Relaxed structures from a DFT study of Rh(acac)(CO) adsorbed on Rh(211)

They can include metastable forms and reference structures, such as a clean host or a free molecule. Learned potentials proposed many of the starting structures, and made any amorphous part.

A slab (C6H7O3Rh121), relaxed in rev-vdW-DF2 with the first 60 atoms held:
137
Lattice="13.4753 0 0 -2.6951 13.2031 0 0 0 25" pbc="T T F"
Rh 6.738 0 6
Rh -0.27 1.32 6
Rh 6.199 2.641 6
Rh -0.808 3.961 6
Rh 5.66 5.281 6
Rh -1.347 6.601 6
Rh 5.121 7.922 6
Rh -1.887 9.242 6
Rh 4.582 10.562 6
Rh -2.426 11.883 6
Rh 2.156 0.44 6.778
Rh 8.624 1.76 6.778
Rh 1.617 3.081 6.778
Rh 8.085 4.401 6.778
Rh 1.078 5.721 6.778
Rh 7.546 7.042 6.778
Rh 0.539 8.362 6.778
Rh 7.007 9.682 6.778
Rh 0 11.002 6.778
Rh 6.468 12.323 6.778
Rh 11.05 0.88 7.556
Rh 4.043 2.2 7.556
Rh 10.511 3.521 7.556
Rh 3.504 4.841 7.556
Rh 9.972 6.161 7.556
Rh 2.965 7.482 7.556
Rh 9.433 8.802 7.556
Rh 2.426 10.122 7.556
Rh 8.894 11.443 7.556
Rh 1.887 12.763 7.556
Rh 0 0 8.334
Rh 6.468 1.32 8.334
Rh -0.539 2.641 8.334
Rh 5.929 3.961 8.334
Rh -1.078 5.281 8.334
Rh 5.39 6.601 8.334
Rh -1.617 7.922 8.334
Rh 4.851 9.242 8.334
Rh -2.156 10.562 8.334
Rh 4.312 11.883 8.334
Rh 8.894 0.44 9.112
Rh 1.887 1.76 9.112
Rh 8.355 3.081 9.112
Rh 1.347 4.401 9.112
Rh 7.816 5.721 9.112
Rh 0.808 7.042 9.112
Rh 7.277 8.362 9.112
Rh 0.27 9.682 9.112
Rh 6.738 11.002 9.112
Rh -0.269 12.323 9.112
Rh 4.312 0.88 9.89
Rh 10.78 2.2 9.89
Rh 3.773 3.521 9.89
Rh 10.241 4.841 9.89
Rh 3.234 6.161 9.89
Rh 9.702 7.482 9.89
Rh 2.695 8.802 9.89
Rh 9.163 10.122 9.89
Rh 2.156 11.443 9.89
Rh 8.624 12.763 9.89
Rh 6.19 2.638 10.648
Rh 12.638 3.964 10.65
Rh 5.644 5.274 10.65
Rh 5.101 7.916 10.65
Rh 13.182 1.322 10.658
Rh 12.105 6.597 10.652
Rh 11.568 9.24 10.652
Rh 4.562 10.559 10.653
Rh 11.031 11.886 10.667
Rh 4.023 13.201 10.653
Rh 2.124 0.445 11.413
Rh 8.601 1.746 11.399
Rh 1.582 3.072 11.405
Rh 8.066 4.385 11.397
Rh 1.046 5.712 11.394
Rh 7.516 7.031 11.391
Rh 0.503 8.357 11.392
Rh 6.975 9.675 11.393
Rh -0.033 11.004 11.398
Rh 6.439 12.316 11.397
Rh 11.044 0.856 12.209
Rh 4.024 2.198 12.189
Rh 10.519 3.483 12.22
Rh 3.504 4.839 12.171
Rh 9.972 6.152 12.178
Rh 2.961 7.484 12.171
Rh 9.428 8.81 12.182
Rh 2.421 10.124 12.173
Rh 8.885 11.447 12.182
Rh 1.883 12.769 12.174
Rh 6.466 1.334 13.038
Rh -0.53 2.666 13.024
Rh 5.925 3.966 13.031
Rh -1.073 5.287 13.028
Rh 5.389 6.6 13.032
Rh 11.855 7.924 13.037
Rh 4.842 9.236 13.035
Rh -2.151 10.565 13.034
Rh 4.311 11.886 13.039
Rh -2.684 13.182 13.014
Rh 8.858 0.44 13.685
Rh 8.35 3.078 13.697
Rh 1.349 4.441 13.699
Rh 7.801 5.713 13.688
Rh 0.794 7.052 13.693
Rh 7.254 8.347 13.688
Rh 0.257 9.678 13.695
Rh 6.704 10.973 13.685
Rh -0.261 12.312 13.706
Rh 1.882 1.78 13.866
Rh 4.301 0.853 14.417
Rh 3.777 3.551 14.417
Rh 10.177 4.853 14.42
Rh 3.189 6.177 14.41
Rh 9.633 7.46 14.409
Rh 2.64 8.796 14.41
Rh 9.104 10.072 14.406
Rh 2.112 11.421 14.413
Rh 10.765 2.234 14.489
Rh 8.526 12.679 14.532
Rh 13.171 1.348 15.283
C 1.413 2.248 15.742
O 11.319 1.475 16.433
C 10.75 0.242 16.503
H 8.733 1.007 16.47
C 8.824 12.221 16.645
O -2.394 13.024 16.587
O 1.878 2.709 16.727
C 10.251 12.107 16.845
H 6.16 12.471 16.881
C 9.328 0.251 17.005
H 8.242 11.365 16.998
H -1.653 10.669 17.078
H 10.169 9.975 17.212
C 10.803 10.843 17.446
H 9.33 0.516 18.077
H 10.841 10.953 18.542

A slab (C6H7O3Rh121), relaxed in rev-vdW-DF2 with the first 60 atoms held:
137
Lattice="13.4753 0 0 -2.6951 13.2031 0 0 0 25" pbc="T T F"
Rh 6.738 0 6
Rh -0.27 1.32 6
Rh 6.199 2.641 6
Rh -0.808 3.961 6
Rh 5.66 5.281 6
Rh -1.347 6.601 6
Rh 5.121 7.922 6
Rh -1.887 9.242 6
Rh 4.582 10.562 6
Rh -2.426 11.883 6
Rh 2.156 0.44 6.778
Rh 8.624 1.76 6.778
Rh 1.617 3.081 6.778
Rh 8.085 4.401 6.778
Rh 1.078 5.721 6.778
Rh 7.546 7.042 6.778
Rh 0.539 8.362 6.778
Rh 7.007 9.682 6.778
Rh 0 11.002 6.778
Rh 6.468 12.323 6.778
Rh 11.05 0.88 7.556
Rh 4.043 2.2 7.556
Rh 10.511 3.521 7.556
Rh 3.504 4.841 7.556
Rh 9.972 6.161 7.556
Rh 2.965 7.482 7.556
Rh 9.433 8.802 7.556
Rh 2.426 10.122 7.556
Rh 8.894 11.443 7.556
Rh 1.887 12.763 7.556
Rh 0 0 8.334
Rh 6.468 1.32 8.334
Rh -0.539 2.641 8.334
Rh 5.929 3.961 8.334
Rh -1.078 5.281 8.334
Rh 5.39 6.601 8.334
Rh -1.617 7.922 8.334
Rh 4.851 9.242 8.334
Rh -2.156 10.562 8.334
Rh 4.312 11.883 8.334
Rh 8.894 0.44 9.112
Rh 1.887 1.76 9.112
Rh 8.355 3.081 9.112
Rh 1.347 4.401 9.112
Rh 7.816 5.721 9.112
Rh 0.808 7.042 9.112
Rh 7.277 8.362 9.112
Rh 0.27 9.682 9.112
Rh 6.738 11.002 9.112
Rh -0.269 12.323 9.112
Rh 4.312 0.88 9.89
Rh 10.78 2.2 9.89
Rh 3.773 3.521 9.89
Rh 10.241 4.841 9.89
Rh 3.234 6.161 9.89
Rh 9.702 7.482 9.89
Rh 2.695 8.802 9.89
Rh 9.163 10.122 9.89
Rh 2.156 11.443 9.89
Rh 8.624 12.763 9.89
Rh 6.179 2.628 10.642
Rh 5.639 5.275 10.646
Rh 4.56 10.557 10.65
Rh 4.023 13.194 10.65
Rh 13.185 1.317 10.654
Rh 12.646 3.955 10.66
Rh 12.112 6.594 10.655
Rh 5.098 7.915 10.661
Rh 11.562 9.239 10.654
Rh 11.029 11.881 10.653
Rh 2.121 0.44 11.4
Rh 8.594 1.753 11.39
Rh 1.587 3.078 11.4
Rh 8.061 4.394 11.395
Rh 1.054 5.715 11.399
Rh 7.517 7.033 11.397
Rh 0.501 8.352 11.402
Rh 6.983 9.672 11.397
Rh -0.034 10.996 11.395
Rh 6.437 12.313 11.388
Rh 11.047 0.893 12.179
Rh 4.039 2.211 12.188
Rh 10.511 3.537 12.204
Rh 3.502 4.842 12.176
Rh 9.974 6.148 12.201
Rh 2.961 7.482 12.185
Rh 9.438 8.781 12.208
Rh 2.419 10.122 12.182
Rh 8.894 11.434 12.178
Rh 1.881 12.766 12.178
Rh 13.468 -0.001 13.031
Rh 6.466 1.309 13.027
Rh -0.529 2.648 13.043
Rh 5.951 3.937 12.993
Rh -1.062 5.293 13.038
Rh 5.387 6.623 13.017
Rh 11.838 7.927 13.024
Rh 4.853 9.25 13.029
Rh -2.154 10.567 13.037
Rh 4.307 11.879 13.036
Rh 8.874 0.422 13.688
Rh 1.891 1.778 13.703
Rh 8.339 3.041 13.681
Rh 1.345 4.398 13.709
Rh 7.786 5.722 13.699
Rh 0.802 7.046 13.696
Rh 7.27 8.38 13.701
Rh 0.253 9.682 13.696
Rh 6.717 11.007 13.69
Rh -0.286 12.331 13.695
Rh 4.257 0.868 14.417
Rh 10.728 2.154 14.408
Rh 3.789 3.522 14.447
Rh 2.631 8.815 14.42
Rh 9.102 10.142 14.416
Rh 2.091 11.44 14.413
Rh 8.563 12.752 14.411
Rh 10.179 4.793 14.502
Rh 3.17 6.179 14.509
Rh 9.641 7.464 14.472
Rh 5.594 5.322 15.278
C 4.177 6.303 16.237
H 6.943 2.731 16.346
H -1.08 6.654 16.338
O 7.39 5.317 16.436
O 9.793 7.061 16.426
C 10.393 5.892 16.533
C 9.677 4.637 16.633
C 8.244 4.408 16.662
H 12.328 4.947 16.875
H 8.541 2.274 17.029
C 7.75 3.034 17.031
H 10.267 3.81 17.041
C 11.844 5.929 16.954
O 3.996 6.787 17.297
H 7.311 3.095 18.043
H 11.894 6.271 18.003

A slab (C6H7O3Rh121), relaxed in rev-vdW-DF2 with the first 60 atoms held:
137
Lattice="13.4753 0 0 -2.6951 13.2031 0 0 0 25" pbc="T T F"
Rh 6.738 0 6
Rh -0.27 1.32 6
Rh 6.199 2.641 6
Rh -0.808 3.961 6
Rh 5.66 5.281 6
Rh -1.347 6.601 6
Rh 5.121 7.922 6
Rh -1.887 9.242 6
Rh 4.582 10.562 6
Rh -2.426 11.883 6
Rh 2.156 0.44 6.778
Rh 8.624 1.76 6.778
Rh 1.617 3.081 6.778
Rh 8.085 4.401 6.778
Rh 1.078 5.721 6.778
Rh 7.546 7.042 6.778
Rh 0.539 8.362 6.778
Rh 7.007 9.682 6.778
Rh 0 11.002 6.778
Rh 6.468 12.323 6.778
Rh 11.05 0.88 7.556
Rh 4.043 2.2 7.556
Rh 10.511 3.521 7.556
Rh 3.504 4.841 7.556
Rh 9.972 6.161 7.556
Rh 2.965 7.482 7.556
Rh 9.433 8.802 7.556
Rh 2.426 10.122 7.556
Rh 8.894 11.443 7.556
Rh 1.887 12.763 7.556
Rh 0 0 8.334
Rh 6.468 1.32 8.334
Rh -0.539 2.641 8.334
Rh 5.929 3.961 8.334
Rh -1.078 5.281 8.334
Rh 5.39 6.601 8.334
Rh -1.617 7.922 8.334
Rh 4.851 9.242 8.334
Rh -2.156 10.562 8.334
Rh 4.312 11.883 8.334
Rh 8.894 0.44 9.112
Rh 1.887 1.76 9.112
Rh 8.355 3.081 9.112
Rh 1.347 4.401 9.112
Rh 7.816 5.721 9.112
Rh 0.808 7.042 9.112
Rh 7.277 8.362 9.112
Rh 0.27 9.682 9.112
Rh 6.738 11.002 9.112
Rh -0.269 12.323 9.112
Rh 4.312 0.88 9.89
Rh 10.78 2.2 9.89
Rh 3.773 3.521 9.89
Rh 10.241 4.841 9.89
Rh 3.234 6.161 9.89
Rh 9.702 7.482 9.89
Rh 2.695 8.802 9.89
Rh 9.163 10.122 9.89
Rh 2.156 11.443 9.89
Rh 8.624 12.763 9.89
Rh 5.636 5.27 10.641
Rh 12.114 6.601 10.646
Rh 5.099 7.917 10.647
Rh 4.559 10.56 10.646
Rh 4.022 13.195 10.645
Rh 13.188 1.319 10.655
Rh 6.173 2.634 10.657
Rh 12.646 3.958 10.654
Rh 11.566 9.238 10.656
Rh 11.034 11.88 10.653
Rh 2.126 0.437 11.398
Rh 8.592 1.753 11.392
Rh 1.591 3.083 11.404
Rh 8.051 4.393 11.404
Rh 1.049 5.713 11.397
Rh 7.515 7.034 11.396
Rh 0.504 8.35 11.401
Rh 6.977 9.671 11.4
Rh -0.03 10.992 11.395
Rh 6.434 12.313 11.391
Rh 11.051 0.88 12.175
Rh 4.045 2.2 12.185
Rh 10.511 3.52 12.176
Rh 3.488 4.855 12.211
Rh 9.961 6.157 12.182
Rh 2.956 7.487 12.173
Rh 9.418 8.798 12.182
Rh 2.422 10.1 12.193
Rh 8.896 11.443 12.174
Rh 1.886 12.752 12.178
Rh 13.473 0.001 13.033
Rh 6.482 1.301 13.007
Rh -0.53 2.642 13.044
Rh 5.964 3.95 13.041
Rh 12.377 5.295 13.032
Rh 5.391 6.612 12.953
Rh 11.84 7.931 13.037
Rh 4.857 9.25 12.997
Rh -2.157 10.569 13.039
Rh 4.316 11.88 13.034
Rh 8.89 0.43 13.694
Rh 1.891 1.777 13.699
Rh 8.371 3.062 13.7
Rh 1.296 4.408 13.699
Rh 7.797 5.721 13.745
Rh 0.792 7.028 13.692
Rh 7.259 8.357 13.728
Rh 0.248 9.673 13.694
Rh 6.733 11.004 13.692
Rh -0.284 12.323 13.69
Rh 4.264 0.824 14.42
Rh 10.741 2.18 14.414
Rh 10.187 4.825 14.415
Rh 9.647 7.466 14.419
Rh 2.669 8.822 14.446
Rh 9.114 10.117 14.414
Rh 2.089 11.422 14.407
Rh 8.574 12.751 14.415
Rh 3.779 3.466 14.481
Rh 3.145 6.168 14.514
Rh 5.561 5.422 15.335
C 5.472 3.438 15.516
O 5.872 7.504 15.872
H 5.917 10.078 16.137
C 4.875 8.209 16.243
O 6.05 2.711 16.258
C 3.517 7.688 16.259
C 3.301 6.278 16.697
H 2.753 8.373 16.68
C 5.17 9.578 16.777
H 4.271 10.204 16.847
O 4.329 5.525 17.006
H 1.169 6.542 17.006
H 1.771 4.87 17.228
C 2.001 5.932 17.382
H 5.617 9.465 17.781
H 2.115 6.103 18.467

A slab (C6H7O3Rh121), relaxed in rev-vdW-DF2 with the first 60 atoms held:
137
Lattice="13.4753 0 0 -2.6951 13.2031 0 0 0 25" pbc="T T F"
Rh 6.738 0 6
Rh -0.27 1.32 6
Rh 6.199 2.641 6
Rh -0.808 3.961 6
Rh 5.66 5.281 6
Rh -1.347 6.601 6
Rh 5.121 7.922 6
Rh -1.887 9.242 6
Rh 4.582 10.562 6
Rh -2.426 11.883 6
Rh 2.156 0.44 6.778
Rh 8.624 1.76 6.778
Rh 1.617 3.081 6.778
Rh 8.085 4.401 6.778
Rh 1.078 5.721 6.778
Rh 7.546 7.042 6.778
Rh 0.539 8.362 6.778
Rh 7.007 9.682 6.778
Rh 0 11.002 6.778
Rh 6.468 12.323 6.778
Rh 11.05 0.88 7.556
Rh 4.043 2.2 7.556
Rh 10.511 3.521 7.556
Rh 3.504 4.841 7.556
Rh 9.972 6.161 7.556
Rh 2.965 7.482 7.556
Rh 9.433 8.802 7.556
Rh 2.426 10.122 7.556
Rh 8.894 11.443 7.556
Rh 1.887 12.763 7.556
Rh 0 0 8.334
Rh 6.468 1.32 8.334
Rh -0.539 2.641 8.334
Rh 5.929 3.961 8.334
Rh -1.078 5.281 8.334
Rh 5.39 6.601 8.334
Rh -1.617 7.922 8.334
Rh 4.851 9.242 8.334
Rh -2.156 10.562 8.334
Rh 4.312 11.883 8.334
Rh 8.894 0.44 9.112
Rh 1.887 1.76 9.112
Rh 8.355 3.081 9.112
Rh 1.347 4.401 9.112
Rh 7.816 5.721 9.112
Rh 0.808 7.042 9.112
Rh 7.277 8.362 9.112
Rh 0.27 9.682 9.112
Rh 6.738 11.002 9.112
Rh -0.269 12.323 9.112
Rh 4.312 0.88 9.89
Rh 10.78 2.2 9.89
Rh 3.773 3.521 9.89
Rh 10.241 4.841 9.89
Rh 3.234 6.161 9.89
Rh 9.702 7.482 9.89
Rh 2.695 8.802 9.89
Rh 9.163 10.122 9.89
Rh 2.156 11.443 9.89
Rh 8.624 12.763 9.89
Rh 4.571 10.564 10.648
Rh 13.187 1.313 10.653
Rh 6.179 2.637 10.653
Rh 12.646 3.955 10.654
Rh 5.641 5.279 10.654
Rh 12.106 6.598 10.653
Rh 5.101 7.92 10.654
Rh 11.57 9.241 10.655
Rh 11.028 11.879 10.664
Rh 4.029 13.201 10.652
Rh 2.126 0.42 11.423
Rh 8.593 1.756 11.392
Rh 1.583 3.069 11.396
Rh 8.055 4.401 11.394
Rh 1.042 5.718 11.394
Rh 7.517 7.04 11.4
Rh 0.505 8.361 11.397
Rh 6.979 9.677 11.394
Rh -0.021 10.992 11.391
Rh 6.444 12.314 11.395
Rh 11.044 0.874 12.181
Rh 4.038 2.197 12.171
Rh 10.505 3.53 12.179
Rh 3.499 4.843 12.172
Rh 9.965 6.181 12.206
Rh 2.961 7.486 12.172
Rh 9.439 8.803 12.178
Rh 2.426 10.134 12.17
Rh 8.891 11.419 12.215
Rh 1.861 12.759 12.191
Rh 13.454 0.024 13.019
Rh 6.462 1.323 13.04
Rh 12.932 2.651 13.037
Rh 5.928 3.967 13.036
Rh -1.078 5.281 13.037
Rh 5.389 6.61 13.044
Rh -1.612 7.908 13.005
Rh 4.847 9.252 13.037
Rh 11.318 10.56 12.985
Rh 4.302 11.89 13.036
Rh 8.867 0.443 13.689
Rh 1.876 1.775 13.694
Rh 8.335 3.078 13.69
Rh 1.334 4.407 13.693
Rh 7.794 5.717 13.697
Rh 0.8 7.043 13.698
Rh 7.249 8.374 13.691
Rh 0.298 9.662 13.731
Rh 6.706 11.009 13.694
Rh -0.316 12.324 13.867
Rh 4.286 0.901 14.418
Rh 10.714 2.193 14.415
Rh 3.72 3.524 14.408
Rh 10.182 4.809 14.415
Rh 3.183 6.149 14.409
Rh 2.654 8.787 14.41
Rh 2.149 11.435 14.427
Rh 8.548 12.788 14.42
Rh 9.655 7.459 14.463
Rh 9.074 10.141 14.514
Rh -1.412 10.475 15.47
C -0.832 12.346 15.786
O -1.67 8.561 16.116
C 10.646 8.028 16.394
C 9.407 8.804 16.359
H 8.516 8.286 16.73
C 9.405 10.251 16.681
O -0.804 13.071 16.714
H 11.482 6.096 16.831
O 10.491 10.956 16.785
H 7.281 10.29 17.131
C 10.717 6.775 17.236
H 9.749 6.26 17.29
H 8.117 11.873 17.253
C 8.21 10.792 17.434
H 11.024 7.056 18.26
H 8.366 10.642 18.516
